Relaxed structures from a DFT study of one Ca atom on free-standing graphene with a divacancy

They can include metastable forms and reference structures, such as a clean host or a free molecule. Learned potentials proposed many of the starting structures, and made any amorphous part.

A slab (C70Ca), relaxed in r2SCAN+rVV10:
71
Lattice="14.7285 0 0 -7.3642 12.7552 0 0 0 14" pbc="T T F"
C 12.972 0.045 6.149
C 13.811 1.497 6.15
C -5.396 10.297 6.142
C -4.146 10.896 6.131
C -6.45 11.258 6.132
C -4.252 12.279 6.142
C -5.612 12.711 6.132
C 4.292 0.29 6.166
C 6.743 0.347 6.188
C 9.184 0.393 6.193
C 11.613 0.477 6.169
C 1.673 1.474 6.155
C 4.23 1.705 6.179
C 6.69 1.772 6.19
C 9.12 1.812 6.192
C 11.507 1.859 6.163
C 0.438 2.188 6.163
C 2.948 2.314 6.184
C 5.451 2.461 6.187
C 7.898 2.51 6.194
C 10.312 2.549 6.184
C 12.757 2.459 6.169
C 0.528 3.712 6.196
C 2.992 3.777 6.191
C -1.898 3.863 6.189
C 5.466 3.89 6.19
C 7.912 3.935 6.194
C 10.355 3.951 6.192
C -0.64 4.517 6.196
C 1.773 4.481 6.196
C 4.234 4.568 6.191
C 6.692 4.639 6.192
C 11.615 4.604 6.193
C 9.139 4.659 6.194
C -3.073 6.014 6.194
C -0.597 5.952 6.2
C 1.837 5.952 6.199
C 4.288 6.027 6.193
C 6.728 6.076 6.19
C 9.174 6.074 6.19
C -1.813 6.682 6.197
C 0.634 6.68 6.202
C 3.074 6.728 6.198
C 10.434 6.741 6.188
C 5.524 6.803 6.191
C 7.958 6.803 6.187
C -1.778 8.097 6.191
C 0.669 8.116 6.202
C -4.254 8.151 6.175
C 3.127 8.187 6.2
C 8.002 8.239 6.179
C 5.588 8.275 6.191
C -2.994 8.805 6.175
C -0.55 8.821 6.196
C 1.895 8.866 6.202
C 9.259 8.892 6.166
C 4.37 8.978 6.196
C 6.833 9.044 6.185
C -2.951 10.207 6.159
C -0.537 10.246 6.191
C 1.91 10.295 6.2
C 4.413 10.441 6.196
C 6.923 10.568 6.155
C -1.758 10.944 6.175
C 0.671 10.984 6.197
C 3.132 11.05 6.197
C 5.688 11.282 6.163
C -1.823 12.362 6.175
C 0.619 12.408 6.194
C 3.069 12.466 6.189
Ca -7.357 12.751 7.869

A slab (C70Ca), relaxed in r2SCAN+rVV10:
71
Lattice="14.7285 0 0 -7.3642 12.7552 0 0 0 14" pbc="T T F"
Ca 7.278 12.611 6.15
C 1.873 0.355 7.463
C -0.632 1.801 7.464
C 1.844 1.749 7.607
C 0.59 2.472 7.608
C 12.89 2.488 7.621
C -4.293 12.409 7.618
C 4.301 0.356 7.717
C 11.661 0.356 7.747
C 11.649 1.784 7.692
C 3.068 2.475 7.74
C -1.844 3.905 7.719
C 0.607 3.896 7.741
C -5.525 10.278 7.745
C -4.282 10.982 7.69
C 6.753 0.357 7.799
C 9.202 0.359 7.799
C 4.296 1.772 7.752
C 6.752 1.774 7.807
C 9.202 1.773 7.792
C 5.525 2.484 7.802
C 7.977 2.481 7.811
C 10.435 2.483 7.754
C 3.067 3.894 7.8
C 5.523 3.896 7.828
C 7.976 3.901 7.818
C 10.432 3.905 7.77
C -0.616 4.608 7.753
C 1.837 4.605 7.8
C 4.292 4.604 7.832
C 6.752 4.606 7.835
C 9.205 4.609 7.806
C 11.656 4.611 7.768
C -3.07 6.028 7.8
C -0.614 6.027 7.803
C 1.839 6.02 7.832
C 4.293 6.024 7.848
C 6.753 6.026 7.843
C 9.205 6.024 7.818
C -1.842 6.736 7.808
C 0.611 6.732 7.828
C 3.068 6.731 7.849
C 7.977 6.731 7.833
C 10.434 6.733 7.809
C -4.292 8.15 7.798
C -1.842 8.151 7.81
C 0.611 8.152 7.835
C 5.525 8.151 7.843
C 7.98 8.152 7.822
C -3.068 8.857 7.791
C -0.613 8.859 7.818
C 1.84 8.862 7.843
C 4.294 8.861 7.843
C 6.756 8.858 7.823
C 9.208 8.857 7.795
C -3.07 10.28 7.752
C -0.613 10.278 7.805
C 1.838 10.275 7.833
C 4.291 10.281 7.824
C 6.775 10.288 7.804
C -1.836 10.988 7.768
C 0.612 10.985 7.817
C 3.067 10.988 7.823
C 5.52 11.013 7.804
C 7.994 10.966 7.755
C -1.837 12.401 7.766
C 0.612 12.404 7.808
C 3.063 12.404 7.796
C 5.498 12.408 7.756
C 5.523 6.736 7.85
C 3.07 8.152 7.85
